Relaxed surfaces of CaPd9Hg2 (I4/mmm)

Miller indices refer to the conventional cell with roughly a = 4.0 Å, c = 24.4 Å. A slab's termination, or an adsorbate's site, needn't be the most stable one. Unless it was free, the lattice is the bulk crystal's, which may come from another functional.

A (116) slab (5 Ca, 10 Hg and 45 Pd atoms), relaxed in r2SCAN:
60
Lattice="5.6669 0 0 0 14.9347 0 0 0 24.4153" pbc="T T F"
Ca 2.833 6.924 7.241
Hg 0 1.868 7.391
Hg 0 11.951 7.439
Pd 2.833 1.897 7.609
Pd 1.418 4.309 7.606
Pd 4.249 4.309 7.606
Pd 0 6.953 7.636
Pd 2.833 11.935 7.647
Pd 1.428 14.367 7.603
Pd 4.239 14.367 7.603
Pd 1.386 9.473 7.658
Pd 4.281 9.473 7.658
Pd 2.833 5.341 9.8
Pd 0 0.282 9.884
Hg 2.833 0.255 9.888
Pd 1.399 2.705 9.873
Pd 4.267 2.705 9.873
Ca 0 5.266 9.889
Pd 1.444 7.806 9.886
Pd 4.223 7.806 9.886
Pd 0 10.302 9.915
Hg 2.833 10.287 9.911
Pd 1.404 12.742 9.902
Pd 4.263 12.742 9.902
Pd 1.417 1.1 12.192
Pd 4.25 1.1 12.192
Pd 0 3.646 12.208
Ca 2.833 3.646 12.208
Pd 1.417 6.192 12.223
Pd 4.25 6.192 12.223
Hg 0 8.646 12.196
Pd 2.833 8.645 12.2
Pd 1.412 11.113 12.208
Pd 4.255 11.113 12.208
Hg 0 13.58 12.219
Pd 2.833 13.581 12.215
Ca 0 2.026 14.527
Pd 1.399 4.587 14.542
Pd 4.267 4.587 14.542
Pd 0 7.01 14.531
Hg 2.833 7.037 14.528
Pd 1.404 9.484 14.513
Pd 4.263 9.484 14.513
Pd 0 11.924 14.5
Hg 2.833 11.94 14.504
Pd 1.444 14.42 14.529
Pd 4.223 14.42 14.529
Pd 2.833 1.951 14.616
Pd 0 0.339 16.779
Pd 1.418 2.983 16.809
Pd 4.249 2.983 16.809
Pd 2.833 5.395 16.806
Pd 1.428 7.859 16.813
Pd 4.239 7.859 16.813
Pd 2.833 10.292 16.768
Pd 1.386 12.753 16.757
Pd 4.281 12.753 16.757
Hg 0 5.423 17.024
Hg 0 10.275 16.976
Ca 2.833 0.368 17.174

A (114) slab (8 Ca, 16 Hg and 72 Pd atoms), relaxed in r2SCAN:
96
Lattice="5.6669 0 0 0 27.0483 0 0 0 25.3108" pbc="T T F"
Ca 2.833 11.245 7.536
Pd 0 11.04 7.908
Pd 1.352 21.883 7.923
Pd 4.315 21.883 7.923
Hg 2.833 19.514 8.052
Pd 1.429 8.68 8.243
Pd 4.238 8.68 8.243
Pd 0 19.518 8.308
Hg 0 6.279 8.384
Pd 2.833 6.345 8.617
Pd 1.406 17.177 8.754
Pd 4.261 17.177 8.754
Pd 1.436 3.936 8.94
Pd 4.231 3.936 8.94
Hg 0 1.537 9.048
Hg 2.833 14.806 9.058
Pd 2.833 1.538 9.273
Pd 0 14.82 9.278
Ca 2.833 23.603 9.646
Pd 1.378 26.178 9.618
Pd 4.289 26.178 9.618
Pd 0 23.668 9.697
Pd 1.431 12.481 9.777
Pd 4.236 12.481 9.777
Pd 2.833 10.057 10.24
Pd 1.447 20.888 10.342
Pd 4.22 20.888 10.342
Ca 0 9.937 10.413
Pd 1.408 7.475 10.757
Pd 4.258 7.475 10.757
Hg 0 18.451 10.839
Pd 2.833 18.492 10.797
Pd 0 5.102 11.079
Hg 2.833 5.072 11.114
Pd 1.427 16.069 11.338
Pd 4.24 16.069 11.338
Pd 1.406 2.645 11.405
Pd 4.26 2.645 11.405
Pd 0 0.249 11.731
Hg 2.833 0.222 11.742
Pd 2.833 13.706 11.839
Hg 0 13.701 11.9
Pd 1.43 24.814 12.022
Pd 4.237 24.814 12.022
Pd 2.833 22.343 12.332
Pd 1.425 11.305 12.439
Pd 4.242 11.305 12.439
Ca 0 22.315 12.367
Ca 2.833 8.759 12.944
Pd 1.409 19.769 12.872
Pd 4.258 19.769 12.872
Pd 0 8.731 12.979
Pd 1.403 6.261 13.289
Pd 4.264 6.261 13.289
Hg 2.833 17.374 13.411
Pd 0 17.368 13.472
Hg 0 3.804 13.568
Pd 2.833 3.777 13.58
Pd 1.427 1.381 13.906
Pd 4.24 1.381 13.906
Pd 1.407 15.005 13.973
Pd 4.26 15.005 13.973
Hg 0 26.003 14.197
Pd 2.833 25.972 14.232
Pd 0 12.583 14.513
Hg 2.833 12.624 14.472
Pd 1.425 23.6 14.553
Pd 4.242 23.6 14.553
Ca 2.833 21.137 14.898
Pd 1.387 10.186 14.969
Pd 4.28 10.186 14.969
Pd 0 21.017 15.071
Pd 1.402 18.593 15.533
Pd 4.265 18.593 15.533
Pd 2.833 7.407 15.614
Pd 1.456 4.896 15.693
Pd 4.211 4.896 15.693
Ca 0 7.471 15.665
Pd 0 2.488 16.038
Pd 2.833 16.255 16.033
Hg 2.833 2.489 16.263
Hg 0 16.268 16.253
Pd 1.397 0.09 16.371
Pd 4.27 0.09 16.371
Pd 1.428 13.898 16.557
Pd 4.239 13.898 16.557
Pd 0 24.729 16.693
Hg 2.833 24.795 16.927
Pd 2.833 11.557 17.003
Pd 1.405 22.394 17.068
Pd 4.262 22.394 17.068
Hg 0 11.56 17.259
Pd 1.481 9.192 17.388
Pd 4.186 9.192 17.388
Pd 2.833 20.034 17.403
Ca 0 19.83 17.775

A (118) slab (5 Ca, 10 Hg and 45 Pd atoms), relaxed in r2SCAN with the first 22 atoms held:
60
Lattice="5.6669 0 0 2.8334 16.7106 0 0 0 25.1101" pbc="T T F"
Pd 2.833 10.945 10.961
Ca 5.667 10.945 10.961
Pd 4.25 13.459 11.354
Pd 7.084 13.459 11.354
Hg 2.833 15.904 11.682
Pd 5.667 15.896 11.674
Pd 1.417 1.629 12.002
Pd 4.25 1.629 12.002
Pd 2.833 4.073 12.33
Hg 5.667 4.065 12.323
Pd 1.417 6.509 12.651
Pd 4.25 6.509 12.651
Ca 2.833 9.024 13.043
Pd 5.667 9.024 13.043
Pd 4.25 11.538 13.436
Pd 7.084 11.538 13.436
Pd 2.833 13.974 13.756
Hg 5.667 13.982 13.764
Pd 4.25 16.418 14.084
Pd 7.084 16.418 14.084
Hg 2.833 2.143 14.405
Pd 5.667 2.152 14.412
Hg 5.667 3.154 7.537
Pd 2.834 3.249 7.676
Pd 1.412 5.59 7.894
Pd 4.255 5.59 7.893
Hg 5.667 7.996 7.99
Pd 2.834 7.982 8.241
Pd 4.247 10.343 8.583
Pd 7.087 10.343 8.583
Ca 2.833 12.925 8.613
Pd 5.667 12.915 8.976
Pd 4.27 15.367 9.34
Pd 7.063 15.366 9.34
Hg 2.833 1.091 9.434
Pd 5.667 1.115 9.574
Pd 1.411 3.532 9.964
Pd 4.256 3.532 9.964
Hg 2.834 5.984 10.253
Pd 5.667 6.015 10.268
Pd 4.271 8.413 10.591
Pd 7.063 8.413 10.591
Pd 1.442 4.58 14.728
Pd 4.225 4.58 14.728
Pd 2.833 7.004 15.124
Ca 5.667 7.1 15.053
Pd 4.251 9.669 15.545
Pd 7.082 9.669 15.545
Pd 5.667 12.058 15.784
Hg 2.833 12.062 15.996
Pd 4.262 14.493 16.133
Pd 7.072 14.493 16.133
Pd 2.833 0.199 16.429
Hg 5.667 0.153 16.621
Pd 1.386 2.632 16.747
Pd 4.281 2.632 16.747
Pd 5.667 5.109 17.066
Pd 1.415 7.638 17.386
Pd 4.252 7.639 17.386
Ca 2.833 5.077 17.467

A (001) slab (1 Ca, 2 Hg and 9 Pd atoms), relaxed in r2SCAN with the first 4 atoms held:
12
Lattice="4.0071 0 0 0 4.0071 0 0 0 25.2921" pbc="T T F"
Pd 0 0 11.547
Hg 2.004 2.004 11.536
Pd 2.004 0 13.555
Pd 0 2.004 13.555
Hg 0 0 7.44
Pd 2.004 2.004 7.637
Pd 2.004 0 9.53
Pd 0 2.004 9.53
Pd 0 0 15.64
Ca 2.004 2.004 15.67
Pd 2.004 0 17.712
Pd 0 2.004 17.712
